Relaxed surfaces of K2MgF4 (I4/mmm)

Miller indices refer to the conventional cell with roughly a = 4.0 Å, c = 13.2 Å. A slab's termination, or an adsorbate's site, needn't be the most stable one. Unless it was free, the lattice is the bulk crystal's, which may come from another functional.

A (001) slab (8 F, 4 K and 2 Mg atoms), relaxed in r2SCAN:
14
Lattice="3.9594 0 0 0 3.9594 0 0 0 26.1196" pbc="T T F"
F 0 0 7.786
K 1.98 1.98 7.842
Mg 0 0 9.773
F 1.98 0 9.779
F 0 1.98 9.779
K 1.98 1.98 11.716
F 0 0 11.776
F 1.98 1.98 14.344
K 0 0 14.403
F 1.98 0 16.341
F 0 1.98 16.341
Mg 1.98 1.98 16.347
K 0 0 18.278
F 1.98 1.98 18.334

A (100) slab (24 F, 12 K and 6 Mg atoms), relaxed in r2SCAN:
42
Lattice="3.9594 0 0 0 13.1246 0 0 0 25.4586" pbc="T T F"
F 1.98 6.562 7.666
F 1.98 0 7.757
K 0 4.575 7.827
K 0 8.549 7.827
Mg 0 0 7.93
F 0 1.959 7.92
F 0 11.165 7.92
Mg 1.98 6.562 9.648
F 1.98 4.558 9.662
F 0 6.562 9.673
F 1.98 8.567 9.662
K 1.98 1.917 9.77
K 1.98 11.208 9.77
F 0 0 9.873
F 1.98 6.562 11.637
K 0 4.619 11.698
K 0 8.506 11.698
Mg 0 0 11.837
F 1.98 0 11.835
F 0 1.999 11.825
F 0 11.126 11.825
F 1.98 4.563 13.633
F 0 6.562 13.624
Mg 1.98 6.562 13.622
F 1.98 8.561 13.633
F 0 0 13.822
K 1.98 1.944 13.761
K 1.98 11.181 13.761
F 1.98 6.562 15.585
K 0 4.645 15.689
K 0 8.479 15.689
Mg 0 0 15.811
F 1.98 0 15.786
F 0 2.004 15.796
F 0 11.12 15.796
F 1.98 4.603 17.539
Mg 1.98 6.562 17.529
F 1.98 8.522 17.539
K 1.98 1.987 17.632
K 1.98 11.138 17.632
F 0 6.562 17.702
F 0 0 17.792

A (110) slab (16 F, 8 K and 4 Mg atoms), relaxed in r2SCAN:
28
Lattice="5.5995 0 0 -2.7997 6.5623 0 0 0 26.759" pbc="T T F"
F 1.547 0 8.015
K 2.731 1.991 9.119
K -0.069 4.572 9.119
F -0.123 1.943 9.212
F 2.677 4.619 9.212
Mg 0.128 0 9.266
F 4.088 0 10.403
F 1.323 0 10.765
Mg 2.851 0 11.977
K 0.016 1.961 11.994
F 2.839 1.997 11.973
F 0.039 4.565 11.973
K 2.816 4.601 11.994
F 4.336 0 13.272
F 1.537 0 13.487
Mg 0.051 0 14.782
F 0.039 1.997 14.786
K 2.816 1.961 14.765
K 0.016 4.601 14.765
F 2.839 4.565 14.786
F 4.122 0 15.994
F 1.288 0 16.356
Mg 2.928 0 17.493
F 2.677 1.943 17.547
F -0.123 4.619 17.547
K -0.069 1.991 17.64
K 2.731 4.572 17.64
F 4.346 0 18.744

A (112) slab (16 F, 8 K and 4 Mg atoms), relaxed in r2SCAN:
28
Lattice="5.5995 0 0 0 7.1346 0 0 0 25.8607" pbc="T T F"
F 1.608 0.574 8.047
K 2.742 5.443 8.227
F 5.443 5.505 8.295
Mg 0.144 0.051 9.154
K 2.762 1.809 9.941
F 5.476 1.821 9.904
F 4.104 6.689 10.245
F 1.335 6.567 10.532
F 2.796 4.244 10.803
K 5.574 4.263 10.756
Mg 2.842 6.051 11.664
K 0.006 0.681 12.454
F 2.841 0.742 12.47
F 4.329 5.502 12.822
F 1.53 5.471 13.039
F 0.041 3.096 13.39
K 2.806 3.158 13.406
Mg 0.042 4.922 14.197
K 2.774 6.711 15.104
F 5.596 6.73 15.057
F 4.135 4.406 15.329
F 1.304 4.284 15.616
K 5.561 2.03 15.92
F 2.676 2.017 15.957
Mg 2.944 3.787 16.706
F 2.644 5.468 17.565
K 5.542 5.53 17.634
F 4.407 3.265 17.813
